Relaxed structures: Fm-3m CdF2(111) on Fm-3m Cs2SnCl6(111)

4 cells of CdF2(111) on 1 of Cs2SnCl6(111), with [1-10] along [10-1]; the film is strained by −4.4% and −4.4% in the plane and +6.5% along its normal. The learned potential PET-MAD placed the film on the substrate, for up to three pairs of terminations. DFT then relaxed up to 6 Å on each side of the interface, with the rest of the substrate held and the rest of the film rigid, and the same atoms of each slab alone.

The interface (24 Cd, 24 Cl, 8 Cs, 48 F and 4 Sn atoms), relaxed in r2SCAN+rVV10:
108
Lattice="7.2744 0 0 -3.6372 6.2998 0 0 0 56" pbc="T T F"
Cl 1.733 1.007 7.272
Cl 5.534 1.004 7.275
Cs -0.001 4.2 7.258
Cl 3.634 4.295 7.27
Sn 7.271 0.001 8.672
Cl -0.002 1.998 10.105
Cl -1.909 5.303 10.104
Cl 1.906 5.302 10.104
Cs 3.64 2.105 10.205
Cs 0 0 13.175
Cl 3.637 0.098 13.245
Cl 1.904 3.101 13.245
Cl 5.371 3.101 13.245
Sn 3.637 2.1 14.66
Cl 1.904 1.099 16.076
Cl 5.371 1.099 16.076
Cl 3.637 4.102 16.076
Cs 0 4.2 16.145
Cs 3.637 2.1 19.115
Cl 0 2.198 19.184
Cl -1.734 5.201 19.184
Cl 1.734 5.201 19.184
Sn 0 4.2 20.6
Cl -1.734 3.199 22.015
Cl 1.734 3.199 22.015
Cl 0 6.202 22.015
Cs 0 0 22.085
Cs 0.004 4.195 25.067
Cl 1.724 0.987 25.185
Cl 5.559 0.987 25.185
Cl 3.642 4.308 25.183
Sn -3.633 6.293 26.637
Cs 3.641 2.093 27.948
Cl 0.004 2.029 28.005
Cl -1.869 5.274 28.003
Cl 1.877 5.273 28.001
F 3.639 0.092 30.415
F 1.911 3.087 30.415
F 5.365 3.086 30.413
F 3.638 6.287 30.436
Cd 0.001 2.085 31.207
Cd -1.82 5.239 31.209
Cd 1.822 5.239 31.211
Cd 3.638 2.088 31.5
F 0 4.187 32.032
F 1.779 1.016 32.188
F 5.497 1.016 32.189
F 3.639 4.233 32.189
F 0 2.12 33.741
F -1.79 5.222 33.741
F 1.791 5.222 33.741
F 3.638 2.087 33.781
Cd 1.804 1.029 34.604
Cd 5.471 1.029 34.603
Cd 0 4.187 34.613
Cd 3.638 4.205 34.603
F 1.828 3.133 35.471
F 5.448 3.132 35.471
F 0.001 6.297 35.471
F 3.638 6.287 35.467
F 1.819 1.038 37.046
F 5.456 1.038 37.046
F 0 4.188 37.046
F 3.637 4.188 37.046
Cd 1.819 3.138 37.902
Cd 5.456 3.138 37.902
Cd 0 6.288 37.902
Cd 3.637 6.288 37.902
F 0 2.088 38.758
F 3.637 2.088 38.758
F -1.819 5.238 38.758
F 1.819 5.238 38.758
F 1.819 3.138 40.353
F 5.456 3.138 40.353
F 0 6.287 40.353
F 3.637 6.287 40.353
Cd 0 2.088 41.209
Cd 3.637 2.088 41.209
Cd -1.819 5.238 41.209
Cd 1.819 5.238 41.209
F 1.819 1.038 42.065
F 5.456 1.038 42.065
F 0 4.188 42.065
F 3.637 4.188 42.065
F 0 2.091 43.646
F 3.637 2.091 43.646
F -1.819 5.241 43.646
F 1.818 5.241 43.646
Cd 1.818 1.042 44.508
Cd 5.455 1.042 44.508
Cd -0.001 4.192 44.508
Cd 3.636 4.192 44.508
F 1.819 3.143 45.354
F 5.456 3.143 45.354
F 0.001 6.293 45.354
F 3.638 6.293 45.354
F 1.823 1.037 46.926
F 5.46 1.037 46.926
F 0.005 4.187 46.926
F 3.642 4.187 46.926
Cd 1.823 3.137 47.808
Cd 5.46 3.137 47.808
Cd 0.004 6.287 47.808
Cd 3.641 6.287 47.808
F 0.003 2.088 48.688
F 3.64 2.088 48.688
F -1.816 5.238 48.688
F 1.821 5.238 48.688

The strained slab of Fm-3m CdF2(111) alone (24 Cd and 48 F atoms), relaxed in r2SCAN+rVV10:
72
Lattice="7.2744 0 0 -3.6372 6.2998 0 0 0 32" pbc="T T F"
F 1.817 3.134 6.87
F 5.455 3.134 6.87
F -0.001 6.284 6.87
F 3.636 6.283 6.87
Cd -0.001 2.083 7.755
Cd 3.636 2.083 7.755
Cd -1.82 5.234 7.755
Cd 1.817 5.234 7.755
F 1.817 1.034 8.614
F 5.454 1.034 8.614
F -0.001 4.184 8.614
F 3.636 4.184 8.614
F -0.003 2.083 10.192
F 3.635 2.083 10.192
F -1.821 5.234 10.192
F 1.816 5.233 10.192
Cd 1.816 1.034 11.054
Cd 5.453 1.034 11.054
Cd -0.003 4.184 11.054
Cd 3.634 4.184 11.054
F 1.815 3.134 11.912
F 5.453 3.134 11.912
F -0.003 6.284 11.912
F 3.634 6.284 11.912
F 1.815 1.033 13.492
F 5.452 1.033 13.492
F -0.004 4.183 13.492
F 3.633 4.183 13.492
Cd 1.815 3.133 14.348
Cd 5.452 3.133 14.348
Cd -0.004 6.283 14.348
Cd 3.633 6.283 14.348
F -0.004 2.084 15.204
F 3.633 2.084 15.204
F -1.822 5.234 15.204
F 1.815 5.234 15.204
F 1.815 3.133 16.799
F 5.452 3.133 16.799
F -0.004 6.283 16.799
F 3.633 6.283 16.799
Cd -0.004 2.083 17.655
Cd 3.633 2.083 17.655
Cd -1.822 5.233 17.655
Cd 1.815 5.233 17.655
F 1.815 1.034 18.511
F 5.452 1.034 18.511
F -0.004 4.183 18.511
F 3.633 4.183 18.511
F -0.004 2.086 20.092
F 3.633 2.086 20.092
F -1.823 5.236 20.092
F 1.814 5.236 20.092
Cd 1.814 1.037 20.954
Cd 5.451 1.037 20.954
Cd -0.005 4.187 20.954
Cd 3.633 4.187 20.954
F 1.815 3.138 21.8
F 5.453 3.138 21.8
F -0.003 6.288 21.8
F 3.634 6.288 21.8
F 1.819 1.032 23.372
F 5.457 1.032 23.372
F 0.001 4.182 23.372
F 3.638 4.182 23.372
Cd 1.819 3.132 24.254
Cd 5.456 3.132 24.254
Cd 0 6.282 24.254
Cd 3.638 6.282 24.254
F -0.001 2.083 25.134
F 3.636 2.083 25.134
F -1.82 5.233 25.134
F 1.817 5.233 25.134
